Relaxed structures from a DFT study of interstitial Ni inside the layer in free-standing monolayer 2H-MoSe2

They can include metastable forms and reference structures, such as a clean host or a free molecule. Learned potentials proposed many of the starting structures, and made any amorphous part.

A slab (Mo36NiSe72, charge +2), relaxed in r2SCAN+rVV10:
109
Lattice="19.822 0 0 -9.911 17.1663 0 0 0 19" pbc="T T F"
Se 0.09 1.958 7.754
Se 16.431 1.957 7.754
Se -1.651 4.954 7.752
Se -8.097 16.119 7.752
Se 4.795 16.119 7.753
Se 8.259 16.111 7.754
Se 3.351 1.908 7.864
Se 6.627 1.91 7.883
Se 9.893 1.91 7.883
Se 13.169 1.908 7.863
Se 1.677 4.808 7.864
Se 4.971 4.777 7.887
Se 8.26 4.774 7.891
Se 11.549 4.776 7.887
Se 14.843 4.808 7.863
Se 3.317 7.644 7.884
Se 6.614 7.626 7.891
Se 9.906 7.626 7.89
Se 13.203 7.644 7.884
Se -3.319 7.678 7.883
Se 0.017 7.678 7.883
Se -4.949 10.493 7.885
Se -1.651 10.505 7.885
Se 1.647 10.493 7.886
Se 4.949 10.472 7.884
Se 8.26 10.473 7.887
Se 11.571 10.472 7.884
Se -6.572 13.312 7.883
Se -3.29 13.344 7.885
Se -0.012 13.344 7.885
Se 3.27 13.312 7.883
Se 6.586 13.31 7.864
Se 9.934 13.31 7.863
Se -4.904 16.202 7.883
Se -1.651 16.206 7.885
Se 1.602 16.202 7.883
Ni 18.172 0.953 8.918
Mo 6.629 0.005 9.548
Mo 9.891 0.005 9.548
Mo 1.691 2.882 9.498
Mo 4.975 2.859 9.54
Mo 11.545 2.858 9.539
Mo 14.83 2.883 9.497
Mo -1.651 3.194 9.451
Mo -3.296 5.748 9.518
Mo -0.006 5.748 9.518
Mo 3.312 5.739 9.54
Mo 13.208 5.738 9.54
Mo -1.651 8.607 9.545
Mo 1.668 8.598 9.548
Mo 14.852 8.598 9.548
Mo 3.299 11.423 9.548
Mo 6.597 11.429 9.54
Mo 9.923 11.429 9.54
Mo 13.221 11.423 9.548
Mo -8.233 14.298 9.518
Mo -4.933 14.293 9.544
Mo 1.631 14.292 9.544
Mo 4.93 14.298 9.518
Mo 8.261 14.262 9.497
Mo -9.621 16.999 9.451
Mo 6.32 16.999 9.451
Mo -6.588 17.147 9.518
Mo 3.285 17.147 9.517
Mo 8.26 2.869 9.552
Mo 6.613 5.724 9.552
Mo 9.907 5.725 9.552
Mo 4.963 8.579 9.552
Mo 8.26 8.577 9.552
Mo 11.556 8.578 9.552
Mo -3.301 11.445 9.552
Mo -0.002 11.445 9.553
Mo -1.651 14.302 9.552
Se -0.022 1.893 11.02
Se 16.542 1.894 11.02
Se 8.26 16.239 11.02
Se 3.307 1.907 11.176
Se 6.615 1.911 11.212
Se 9.905 1.911 11.212
Se 13.213 1.907 11.175
Se 1.654 4.77 11.176
Se 4.958 4.769 11.203
Se 8.26 4.773 11.216
Se 11.562 4.768 11.202
Se 14.866 4.77 11.176
Se -1.651 4.872 11.248
Se -3.312 7.648 11.194
Se 0.01 7.649 11.194
Se 3.311 7.633 11.213
Se 6.613 7.627 11.216
Se 9.907 7.626 11.216
Se 13.209 7.633 11.212
Se -4.953 10.491 11.216
Se -1.651 10.497 11.216
Se 1.65 10.492 11.216
Se 4.956 10.483 11.213
Se 8.26 10.489 11.203
Se 11.563 10.482 11.212
Se -6.595 13.333 11.193
Se -3.297 13.348 11.216
Se -0.005 13.348 11.216
Se 3.292 13.333 11.194
Se 6.607 13.349 11.176
Se 9.913 13.349 11.176
Se -8.168 16.16 11.248
Se -4.933 16.211 11.193
Se -1.651 16.21 11.215
Se 1.631 16.211 11.194
Se 4.866 16.16 11.247

A slab (Mo36NiSe72), relaxed in r2SCAN+rVV10:
109
Lattice="19.822 0 0 -9.911 17.1663 0 0 0 19" pbc="T T F"
Se 0.173 2.009 7.708
Se 16.346 2.009 7.708
Se 8.259 16.01 7.707
Se -1.651 4.946 7.818
Se -8.105 16.123 7.818
Se 4.802 16.123 7.819
Se 3.372 1.906 7.914
Se 13.148 1.906 7.915
Se 1.685 4.827 7.915
Se 14.834 4.827 7.915
Se -3.316 7.685 7.945
Se 0.013 7.685 7.945
Se -6.565 13.312 7.945
Se 3.262 13.312 7.945
Se 6.573 13.293 7.915
Se 9.946 13.293 7.915
Se -4.9 16.195 7.945
Se 1.597 16.195 7.945
Se 6.63 1.907 7.962
Se 9.89 1.907 7.962
Se 4.974 4.778 7.962
Se 8.26 4.772 7.976
Se 11.545 4.778 7.962
Se 3.315 7.648 7.962
Se 6.611 7.627 7.976
Se 9.908 7.627 7.976
Se 13.204 7.648 7.962
Se -4.948 10.494 7.966
Se -1.651 10.507 7.965
Se 1.645 10.494 7.965
Se 4.945 10.471 7.962
Se 8.26 10.469 7.962
Se 11.574 10.471 7.962
Se -3.289 13.343 7.965
Se -0.014 13.343 7.965
Se -1.651 16.204 7.965
Ni 18.171 0.952 8.535
Mo -1.651 3.081 9.422
Mo -9.72 17.056 9.423
Mo 6.417 17.056 9.423
Mo 1.701 2.888 9.527
Mo 14.818 2.888 9.527
Mo 8.26 14.249 9.527
Mo 6.622 0 9.622
Mo 9.897 0 9.622
Mo 4.973 2.858 9.607
Mo 8.26 2.863 9.631
Mo 11.546 2.858 9.607
Mo 3.31 5.738 9.607
Mo 6.611 5.723 9.632
Mo 9.908 5.723 9.632
Mo 13.209 5.738 9.607
Mo -3.298 5.757 9.566
Mo -0.005 5.757 9.566
Mo -4.963 8.595 9.622
Mo -1.651 8.602 9.613
Mo 1.66 8.595 9.622
Mo 4.958 8.582 9.632
Mo 8.26 8.579 9.633
Mo 11.562 8.582 9.631
Mo -6.6 11.431 9.622
Mo -3.3 11.445 9.63
Mo -0.002 11.445 9.63
Mo 3.297 11.431 9.622
Mo 6.597 11.43 9.607
Mo 9.922 11.43 9.607
Mo -8.225 14.292 9.566
Mo -4.939 14.295 9.613
Mo -1.651 14.302 9.63
Mo 1.636 14.295 9.613
Mo 4.923 14.292 9.566
Mo -6.58 17.143 9.566
Mo 3.277 17.144 9.566
Se -0.026 1.892 11.038
Se 16.545 1.891 11.038
Se 8.26 16.243 11.038
Se 3.284 1.903 11.223
Se 13.235 1.903 11.223
Se -1.651 4.802 11.239
Se 1.639 4.753 11.222
Se 14.88 4.753 11.223
Se 6.614 13.37 11.223
Se 9.905 13.37 11.223
Se -8.229 16.195 11.24
Se 4.927 16.195 11.239
Se 6.605 1.906 11.283
Se 9.915 1.906 11.283
Se 4.947 4.763 11.273
Se 8.26 4.768 11.293
Se 11.572 4.763 11.273
Se -3.305 7.629 11.261
Se 0.002 7.629 11.261
Se 3.302 7.627 11.283
Se 6.608 7.629 11.293
Se 9.911 7.629 11.292
Se 13.217 7.627 11.283
Se -4.954 10.491 11.288
Se -1.651 10.49 11.288
Se 1.651 10.491 11.288
Se 4.957 10.493 11.283
Se 8.26 10.5 11.273
Se 11.562 10.493 11.283
Se -6.607 13.35 11.261
Se 3.304 13.35 11.261
Se -3.304 13.351 11.288
Se 0.001 13.351 11.288
Se -4.954 16.213 11.26
Se -1.651 16.211 11.288
Se 1.651 16.213 11.26

A slab (Mo36NiSe72), relaxed in r2SCAN+rVV10:
109
Lattice="19.822 0 0 -9.911 17.1663 0 0 0 19" pbc="T T F"
Se 0.175 2.008 7.708
Se 16.345 2.008 7.708
Se 8.26 16.011 7.708
Se -1.651 4.945 7.818
Se -8.105 16.124 7.818
Se 4.803 16.124 7.818
Se 3.372 1.906 7.914
Se 13.148 1.906 7.914
Se 1.685 4.827 7.914
Se 14.834 4.827 7.914
Se -3.316 7.685 7.944
Se 0.013 7.685 7.944
Se -6.564 13.312 7.944
Se 3.262 13.312 7.944
Se 6.573 13.293 7.914
Se 9.946 13.293 7.914
Se -4.9 16.195 7.944
Se 1.597 16.195 7.944
Se 6.63 1.907 7.961
Se 9.89 1.907 7.961
Se 4.974 4.778 7.962
Se 8.26 4.772 7.975
Se 11.545 4.778 7.962
Se 3.315 7.648 7.961
Se 6.611 7.627 7.975
Se 9.908 7.627 7.976
Se 13.204 7.648 7.961
Se -4.948 10.494 7.964
Se -1.651 10.507 7.964
Se 1.645 10.494 7.964
Se 4.945 10.471 7.961
Se 8.26 10.469 7.962
Se 11.574 10.471 7.961
Se -3.289 13.343 7.964
Se -0.014 13.343 7.964
Se -1.651 16.204 7.964
Ni 18.171 0.953 8.536
Mo -1.651 3.08 9.423
Mo -9.72 17.056 9.423
Mo 6.418 17.056 9.423
Mo 1.701 2.889 9.527
Mo 14.818 2.889 9.527
Mo 8.26 14.248 9.527
Mo 6.622 0 9.621
Mo 9.897 0 9.621
Mo 4.973 2.858 9.607
Mo 8.26 2.863 9.631
Mo 11.546 2.858 9.607
Mo 3.31 5.738 9.606
Mo 6.611 5.723 9.632
Mo 9.909 5.723 9.632
Mo 13.209 5.738 9.607
Mo -3.298 5.757 9.566
Mo -0.005 5.757 9.566
Mo -4.962 8.595 9.621
Mo -1.651 8.602 9.612
Mo 1.66 8.595 9.621
Mo 4.958 8.582 9.631
Mo 8.26 8.579 9.632
Mo 11.562 8.582 9.631
Mo -6.6 11.431 9.621
Mo -3.3 11.445 9.629
Mo -0.002 11.445 9.629
Mo 3.297 11.431 9.621
Mo 6.597 11.43 9.607
Mo 9.923 11.43 9.607
Mo -8.225 14.292 9.566
Mo -4.939 14.295 9.613
Mo -1.651 14.302 9.629
Mo 1.636 14.295 9.613
Mo 4.923 14.292 9.566
Mo -6.579 17.143 9.566
Mo 3.277 17.143 9.566
Se -0.026 1.892 11.038
Se 16.545 1.892 11.038
Se 8.26 16.242 11.038
Se 3.285 1.903 11.222
Se 13.235 1.903 11.222
Se -1.651 4.802 11.239
Se 1.639 4.753 11.222
Se 14.881 4.753 11.222
Se 6.614 13.37 11.222
Se 9.905 13.37 11.222
Se -8.229 16.195 11.239
Se 4.926 16.195 11.239
Se 6.605 1.906 11.283
Se 9.915 1.906 11.283
Se 4.947 4.763 11.272
Se 8.26 4.768 11.292
Se 11.572 4.763 11.273
Se -3.305 7.629 11.26
Se 0.002 7.629 11.26
Se 3.302 7.627 11.283
Se 6.608 7.629 11.292
Se 9.911 7.629 11.292
Se 13.217 7.627 11.283
Se -4.954 10.491 11.287
Se -1.651 10.49 11.287
Se 1.651 10.491 11.287
Se 4.957 10.493 11.283
Se 8.26 10.5 11.273
Se 11.562 10.493 11.283
Se -6.607 13.35 11.26
Se 3.305 13.35 11.26
Se -3.303 13.351 11.287
Se 0.001 13.351 11.287
Se -4.954 16.213 11.26
Se -1.651 16.211 11.287
Se 1.651 16.213 11.26

A slab (Mo36NiSe72, charge +1, net moment 1 μB), relaxed in r2SCAN+rVV10:
109
Lattice="19.822 0 0 -9.911 17.1663 0 0 0 19" pbc="T T F"
Se 0.156 1.999 7.717
Se 16.363 1.998 7.718
Se 8.259 16.031 7.717
Se -1.651 4.952 7.806
Se -8.099 16.12 7.806
Se 4.796 16.12 7.806
Se 3.369 1.907 7.907
Se 6.632 1.906 7.95
Se 9.888 1.906 7.95
Se 13.15 1.907 7.907
Se 1.685 4.824 7.908
Se 14.835 4.824 7.907
Se 3.315 7.65 7.95
Se 13.204 7.65 7.95
Se -3.316 7.686 7.937
Se 0.013 7.686 7.937
Se 4.944 10.47 7.95
Se -6.564 13.312 7.937
Se 3.261 13.312 7.937
Se 6.575 13.295 7.908
Se 9.944 13.295 7.907
Se -4.899 16.195 7.937
Se 1.597 16.195 7.937
Se 4.973 4.778 7.95
Se 8.26 4.773 7.963
Se 11.547 4.778 7.95
Se 6.613 7.626 7.963
Se 9.907 7.626 7.963
Se -4.948 10.494 7.955
Se -1.651 10.509 7.954
Se 1.646 10.494 7.955
Se 8.26 10.471 7.95
Se 11.575 10.47 7.95
Se -3.287 13.342 7.954
Se -0.016 13.342 7.954
Se -1.651 16.204 7.955
Ni 18.171 0.953 8.612
Mo -1.651 3.109 9.432
Mo -9.695 17.041 9.431
Mo 6.392 17.041 9.431
Mo 1.696 2.885 9.523
Mo 14.823 2.886 9.523
Mo 8.26 14.255 9.523
Mo 6.623 0.001 9.613
Mo 9.897 0.001 9.613
Mo 4.976 2.857 9.598
Mo 8.26 2.866 9.621
Mo 11.543 2.857 9.597
Mo 3.312 5.741 9.598
Mo 6.61 5.723 9.621
Mo 9.91 5.723 9.621
Mo 13.208 5.741 9.598
Mo -3.298 5.754 9.559
Mo -0.005 5.754 9.56
Mo -4.964 8.595 9.613
Mo -1.651 8.606 9.606
Mo 1.661 8.595 9.613
Mo 4.96 8.58 9.621
Mo 8.26 8.581 9.621
Mo 11.559 8.58 9.621
Mo -6.6 11.43 9.613
Mo -3.301 11.445 9.622
Mo -0.001 11.445 9.621
Mo 3.298 11.43 9.613
Mo 6.595 11.428 9.598
Mo 9.924 11.428 9.598
Mo -8.228 14.293 9.559
Mo -4.935 14.293 9.606
Mo -1.651 14.302 9.622
Mo 1.632 14.293 9.606
Mo 4.925 14.293 9.56
Mo -6.581 17.145 9.559
Mo 3.279 17.145 9.559
Se -0.027 1.89 11.036
Se 16.546 1.891 11.036
Se 8.26 16.245 11.035
Se 3.289 1.905 11.216
Se 13.231 1.904 11.216
Se -1.651 4.816 11.246
Se 1.643 4.755 11.216
Se 14.877 4.755 11.216
Se 6.614 13.366 11.216
Se 9.906 13.366 11.216
Se -8.216 16.188 11.246
Se 4.914 16.188 11.246
Se 6.608 1.907 11.275
Se 9.912 1.907 11.275
Se 4.948 4.763 11.264
Se 8.26 4.771 11.283
Se 11.572 4.763 11.264
Se -3.305 7.632 11.252
Se 0.003 7.632 11.253
Se 3.304 7.629 11.275
Se 6.61 7.628 11.283
Se 9.909 7.628 11.283
Se 13.215 7.629 11.275
Se -4.955 10.49 11.281
Se -1.651 10.492 11.281
Se 1.652 10.49 11.281
Se 4.956 10.49 11.275
Se 8.26 10.5 11.265
Se 11.563 10.49 11.275
Se -6.605 13.348 11.253
Se -3.301 13.35 11.282
Se -0.001 13.35 11.282
Se 3.303 13.348 11.253
Se -4.951 16.212 11.252
Se -1.651 16.212 11.281
Se 1.649 16.212 11.252

A slab (Mo36NiSe72), relaxed in HSE06:
109
Lattice="19.6876 0 0 -9.8438 17.05 0 0 0 19" pbc="T T F"
Se 0.187 2 7.712
Se 16.22 2 7.712
Se 8.204 15.885 7.712
Se -1.64 4.925 7.815
Se -8.038 16.005 7.815
Se 4.757 16.006 7.815
Se 3.355 1.892 7.919
Se 13.052 1.892 7.918
Se 1.678 4.798 7.919
Se 14.729 4.798 7.919
Se -3.295 7.636 7.95
Se 6.526 13.196 7.919
Se 9.881 13.196 7.919
Se 1.581 16.083 7.95
Se 6.587 1.893 7.97
Se 9.82 1.893 7.97
Se 4.942 4.746 7.971
Se 8.203 4.738 7.986
Se 11.465 4.746 7.971
Se 0.014 7.636 7.95
Se 3.294 7.596 7.97
Se 6.566 7.574 7.986
Se 9.84 7.574 7.986
Se 13.113 7.596 7.97
Se -4.914 10.422 7.973
Se -1.64 10.436 7.972
Se 1.634 10.422 7.973
Se 4.911 10.397 7.97
Se 8.204 10.395 7.971
Se 11.497 10.397 7.97
Se -6.517 13.217 7.95
Se 3.236 13.217 7.95
Se -3.265 13.25 7.972
Se -0.015 13.25 7.972
Se -4.862 16.083 7.95
Se -1.64 16.092 7.973
Ni 18.047 0.945 8.492
Mo -1.64 3.065 9.405
Mo -9.648 16.935 9.405
Mo 6.368 16.935 9.405
Mo 1.696 2.871 9.522
Mo 14.711 2.871 9.522
Mo 8.203 14.143 9.522
Mo 4.941 2.836 9.608
Mo 8.203 2.842 9.634
Mo 11.466 2.836 9.608
Mo -3.276 5.719 9.561
Mo -0.005 5.719 9.561
Mo 3.288 5.699 9.608
Mo 6.566 5.683 9.635
Mo 9.841 5.683 9.635
Mo 13.119 5.699 9.608
Mo -4.929 8.536 9.622
Mo -1.64 8.543 9.613
Mo 1.649 8.536 9.623
Mo 4.924 8.522 9.634
Mo 8.203 8.519 9.635
Mo 11.483 8.522 9.634
Mo -6.555 11.351 9.623
Mo -3.278 11.366 9.631
Mo -0.003 11.366 9.631
Mo 3.274 11.351 9.623
Mo 6.551 11.35 9.608
Mo 9.857 11.35 9.608
Mo -8.168 14.192 9.561
Mo -4.904 14.196 9.613
Mo -1.64 14.203 9.631
Mo 1.624 14.196 9.613
Mo 4.887 14.192 9.561
Mo -6.532 17.025 9.561
Mo -3.266 17.048 9.623
Mo -0.015 17.048 9.622
Mo 3.252 17.025 9.561
Se -0.032 1.874 11.007
Se 16.439 1.874 11.007
Se 8.204 16.138 11.007
Se 3.261 1.887 11.213
Se 13.146 1.887 11.213
Se 1.626 4.719 11.213
Se 14.781 4.719 11.213
Se -1.64 4.764 11.221
Se 6.569 13.28 11.213
Se 9.838 13.28 11.213
Se -8.177 16.086 11.221
Se 4.897 16.086 11.221
Se 6.56 1.891 11.278
Se 9.847 1.891 11.278
Se 4.913 4.729 11.267
Se 8.203 4.734 11.288
Se 11.494 4.729 11.267
Se -3.282 7.574 11.252
Se 0.001 7.574 11.252
Se 3.279 7.574 11.278
Se 6.563 7.576 11.288
Se 9.844 7.576 11.288
Se 13.128 7.574 11.278
Se -4.92 10.418 11.282
Se -1.64 10.417 11.281
Se 1.639 10.418 11.282
Se 4.923 10.421 11.278
Se 8.204 10.429 11.267
Se 11.484 10.421 11.278
Se -6.564 13.259 11.252
Se -3.282 13.26 11.281
Se 0.001 13.26 11.281
Se 3.283 13.259 11.252
Se -4.922 16.102 11.252
Se -1.64 16.099 11.282
Se 1.642 16.102 11.252

A slab (Mo36NiSe72, charge -1, net moment 1 μB), relaxed in r2SCAN+rVV10:
109
Lattice="19.822 0 0 -9.911 17.1663 0 0 0 19" pbc="T T F"
Se 0.163 2.002 7.72
Se 16.348 1.979 7.718
Se 8.237 16.028 7.715
Se -1.649 4.951 7.801
Se -8.098 16.123 7.801
Se 4.789 16.117 7.81
Se 3.364 1.905 7.916
Se 13.154 1.901 7.917
Se 1.681 4.82 7.916
Se 14.845 4.823 7.912
Se -3.312 7.69 7.934
Se 0.014 7.685 7.939
Se -6.557 13.312 7.934
Se 3.255 13.31 7.943
Se 6.571 13.302 7.915
Se 9.949 13.305 7.911
Se -4.899 16.195 7.94
Se 1.592 16.192 7.944
Se 6.627 1.907 7.959
Se 9.891 1.906 7.96
Se 4.971 4.777 7.96
Se 8.26 4.771 7.972
Se 11.551 4.776 7.956
Se 3.313 7.645 7.958
Se 6.61 7.628 7.971
Se 9.91 7.628 7.97
Se 13.209 7.647 7.954
Se -4.944 10.496 7.955
Se -1.65 10.509 7.956
Se 1.644 10.493 7.96
Se 4.945 10.473 7.958
Se 8.26 10.475 7.955
Se 11.576 10.476 7.954
Se -3.286 13.343 7.957
Se -0.016 13.342 7.96
Se -1.653 16.204 7.961
Ni 18.171 0.952 8.545
Mo -1.668 3.109 9.432
Mo -9.703 17.026 9.431
Mo 6.389 17.039 9.429
Mo 1.697 2.885 9.53
Mo 14.823 2.887 9.529
Mo 8.261 14.254 9.526
Mo 6.623 -0.001 9.617
Mo 4.971 2.857 9.605
Mo 8.259 2.862 9.627
Mo 11.546 2.859 9.602
Mo 3.308 5.737 9.604
Mo 6.611 5.723 9.627
Mo 9.912 5.722 9.625
Mo 13.213 5.737 9.598
Mo -3.283 5.77 9.559
Mo -0.009 5.758 9.561
Mo -4.957 8.601 9.612
Mo -1.651 8.607 9.605
Mo 1.659 8.596 9.616
Mo 4.956 8.581 9.626
Mo 8.26 8.583 9.624
Mo 11.566 8.584 9.621
Mo -6.592 11.433 9.612
Mo -3.298 11.447 9.621
Mo -0.004 11.445 9.624
Mo 3.292 11.428 9.618
Mo 6.598 11.43 9.601
Mo 9.924 11.434 9.597
Mo -8.206 14.298 9.558
Mo -4.934 14.292 9.606
Mo -1.652 14.301 9.624
Mo 1.628 14.291 9.611
Mo 4.908 14.293 9.566
Mo -6.58 17.14 9.561
Mo 3.27 17.131 9.567
Mo -0.019 17.164 9.619
Se -0.046 1.88 11.024
Se 16.544 1.885 11.041
Se 8.254 16.244 11.04
Se 3.281 1.899 11.22
Se 13.235 1.9 11.217
Se -1.651 4.816 11.245
Se 1.634 4.752 11.219
Se 14.889 4.76 11.215
Se 6.611 13.372 11.215
Se 9.916 13.374 11.213
Se -8.217 16.189 11.245
Se 4.91 16.186 11.248
Se 6.604 1.905 11.278
Se 9.915 1.907 11.277
Se 4.947 4.763 11.268
Se 8.262 4.769 11.285
Se 11.578 4.764 11.265
Se -3.303 7.637 11.253
Se 0 7.632 11.253
Se 3.301 7.627 11.278
Se 6.61 7.631 11.284
Se 9.915 7.631 11.281
Se 13.221 7.628 11.271
Se -4.951 10.492 11.279
Se -1.652 10.491 11.281
Se 1.648 10.489 11.283
Se 4.958 10.494 11.276
Se 8.263 10.505 11.263
Se 11.565 10.496 11.27
Se -6.6 13.347 11.252
Se -3.303 13.35 11.281
Se -0.004 13.348 11.284
Se 3.297 13.344 11.258
Se -4.953 16.211 11.253
Se -1.654 16.209 11.283
Se 1.643 16.209 11.258

A slab (Mo36NiSe72, charge -1, net moment 1 μB), relaxed in HSE06:
109
Lattice="19.6876 0 0 -9.8438 17.05 0 0 0 19" pbc="T T F"
Se 0.179 1.993 7.723
Se 16.222 1.962 7.721
Se 8.174 15.908 7.722
Se -1.636 4.934 7.795
Se -8.028 16.006 7.796
Se 4.743 15.998 7.804
Se 3.348 1.894 7.92
Se 13.06 1.888 7.918
Se 1.675 4.792 7.919
Se 14.743 4.795 7.913
Se -3.289 7.645 7.936
Se 0.017 7.638 7.943
Se -6.506 13.219 7.936
Se 3.23 13.215 7.946
Se 6.525 13.206 7.918
Se 9.886 13.21 7.913
Se -4.859 16.086 7.944
Se 1.577 16.08 7.947
Se 6.585 1.895 7.966
Se 9.823 1.893 7.966
Se 4.94 4.745 7.969
Se 8.205 4.739 7.98
Se 11.472 4.744 7.963
Se 3.294 7.595 7.966
Se 6.567 7.576 7.98
Se 9.843 7.576 7.976
Se 13.12 7.597 7.958
Se -4.908 10.426 7.959
Se -1.636 10.44 7.961
Se 1.634 10.422 7.966
Se 4.911 10.4 7.965
Se 8.205 10.403 7.962
Se 11.5 10.403 7.959
Se -3.26 13.253 7.961
Se -0.016 13.251 7.965
Se -1.64 16.094 7.967
Ni 18.049 0.948 8.501
Mo -1.655 3.102 9.416
Mo -9.625 16.904 9.416
Mo 6.339 16.917 9.408
Mo 1.693 2.871 9.526
Mo 14.719 2.871 9.52
Mo 8.206 14.151 9.52
Mo 6.581 -0.001 9.616
Mo 4.94 2.836 9.605
Mo 8.204 2.843 9.628
Mo 11.468 2.838 9.6
Mo -3.262 5.737 9.55
Mo -0.006 5.723 9.555
Mo 3.286 5.7 9.605
Mo 6.568 5.685 9.629
Mo 9.846 5.685 9.625
Mo 13.125 5.701 9.595
Mo -4.923 8.543 9.608
Mo 1.65 8.539 9.616
Mo 4.924 8.523 9.627
Mo 8.206 8.524 9.625
Mo 11.489 8.526 9.62
Mo -1.639 8.551 9.602
Mo -6.546 11.354 9.609
Mo -3.273 11.37 9.619
Mo -0.003 11.368 9.623
Mo 3.271 11.35 9.617
Mo 6.552 11.352 9.6
Mo 9.86 11.356 9.595
Mo -8.144 14.196 9.551
Mo -4.897 14.195 9.603
Mo -1.639 14.203 9.623
Mo 1.617 14.193 9.609
Mo 4.871 14.193 9.559
Mo -6.53 17.023 9.555
Mo -0.018 17.048 9.617
Mo 3.244 17.014 9.559
Se -0.052 1.862 10.993
Se 16.441 1.868 11.006
Se 8.199 16.141 11.009
Se 3.259 1.885 11.21
Se 13.149 1.886 11.204
Se 1.622 4.72 11.21
Se 14.792 4.729 11.201
Se -1.64 4.784 11.228
Se -3.279 7.586 11.241
Se 0.001 7.58 11.242
Se -6.552 13.256 11.242
Se 3.276 13.255 11.249
Se 6.567 13.284 11.204
Se 9.852 13.285 11.2
Se -8.16 16.077 11.228
Se -4.918 16.1 11.243
Se 1.634 16.099 11.249
Se 4.879 16.077 11.228
Se 6.561 1.892 11.272
Se 9.85 1.894 11.27
Se 4.914 4.73 11.261
Se 8.208 4.737 11.279
Se 11.502 4.732 11.255
Se 3.279 7.576 11.271
Se 6.567 7.58 11.279
Se 9.85 7.58 11.274
Se 13.134 7.577 11.262
Se -4.916 10.421 11.269
Se -1.64 10.42 11.272
Se 1.638 10.419 11.275
Se 4.925 10.423 11.269
Se 8.209 10.435 11.255
Se 11.489 10.425 11.262
Se -3.279 13.259 11.272
Se -0.003 13.258 11.275
Se -1.641 16.099 11.276

A slab (Mo36NiSe72, charge -2, net moment 2 μB), relaxed in r2SCAN+rVV10:
109
Lattice="19.822 0 0 -9.911 17.1663 0 0 0 19" pbc="T T F"
Se 0.15 1.996 7.722
Se 16.37 1.993 7.724
Se 8.259 16.04 7.723
Se -1.651 4.963 7.789
Se -8.089 16.115 7.789
Se 4.788 16.116 7.79
Se 3.359 1.897 7.913
Se 13.162 1.897 7.914
Se 1.671 4.821 7.913
Se 14.85 4.82 7.914
Se -3.312 7.694 7.935
Se 0.011 7.694 7.935
Se -6.555 13.311 7.935
Se 3.254 13.311 7.934
Se 6.572 13.31 7.913
Se 9.948 13.31 7.913
Se -4.893 16.189 7.934
Se 1.592 16.189 7.935
Se 6.626 1.904 7.954
Se 9.895 1.904 7.954
Se 4.966 4.774 7.952
Se 8.26 4.77 7.967
Se 11.554 4.774 7.953
Se 3.31 7.647 7.953
Se 6.61 7.629 7.967
Se 9.911 7.629 7.967
Se 13.21 7.646 7.954
Se -4.944 10.497 7.953
Se -1.651 10.512 7.952
Se 1.642 10.497 7.953
Se 4.945 10.477 7.954
Se 8.26 10.479 7.952
Se 11.576 10.477 7.954
Se -3.284 13.341 7.952
Se -0.017 13.341 7.952
Se -1.651 16.2 7.953
Ni 18.172 0.953 8.548
Mo -1.651 3.138 9.433
Mo -9.67 17.028 9.433
Mo 6.369 17.028 9.433
Mo 1.693 2.884 9.527
Mo 14.827 2.884 9.528
Mo 8.26 14.259 9.527
Mo 4.971 2.857 9.596
Mo 8.26 2.859 9.619
Mo 11.55 2.857 9.596
Mo 3.308 5.737 9.596
Mo 6.607 5.721 9.619
Mo 9.914 5.721 9.62
Mo 13.213 5.737 9.596
Mo -3.278 5.775 9.558
Mo -0.023 5.774 9.557
Mo -4.958 8.604 9.611
Mo -1.651 8.615 9.603
Mo 1.657 8.604 9.61
Mo 4.955 8.584 9.619
Mo 8.26 8.585 9.619
Mo 11.566 8.584 9.619
Mo -6.59 11.431 9.61
Mo -3.297 11.447 9.618
Mo -0.004 11.447 9.618
Mo 3.289 11.431 9.61
Mo 6.598 11.434 9.596
Mo 9.923 11.434 9.596
Mo -8.201 14.3 9.557
Mo -4.926 14.289 9.603
Mo -1.651 14.299 9.618
Mo 1.625 14.289 9.603
Mo 4.899 14.3 9.557
Mo -6.573 17.119 9.557
Mo 3.271 17.119 9.558
Mo -3.283 17.159 9.61
Mo -0.018 17.159 9.611
Se -0.04 1.884 11.028
Se 16.561 1.883 11.028
Se 8.261 16.26 11.028
Se 3.283 1.891 11.21
Se 13.237 1.891 11.21
Se 1.628 4.758 11.21
Se 14.892 4.758 11.21
Se -3.302 7.642 11.25
Se 0.001 7.642 11.249
Se -6.596 13.346 11.249
Se 3.294 13.346 11.249
Se 6.606 13.378 11.21
Se 9.915 13.378 11.21
Se -4.944 16.206 11.249
Se 1.643 16.206 11.25
Se 6.603 1.904 11.268
Se 9.917 1.904 11.268
Se -1.65 4.831 11.251
Se 4.942 4.76 11.259
Se 8.26 4.767 11.275
Se 11.579 4.76 11.26
Se 3.299 7.627 11.268
Se 6.607 7.63 11.275
Se 9.913 7.63 11.275
Se 13.222 7.627 11.268
Se -4.949 10.494 11.277
Se -1.651 10.496 11.278
Se 1.648 10.493 11.277
Se 4.956 10.497 11.268
Se 8.26 10.508 11.259
Se 11.565 10.497 11.268
Se -3.298 13.349 11.278
Se -0.003 13.349 11.277
Se -8.204 16.181 11.251
Se -1.651 16.207 11.277
Se 4.903 16.181 11.25
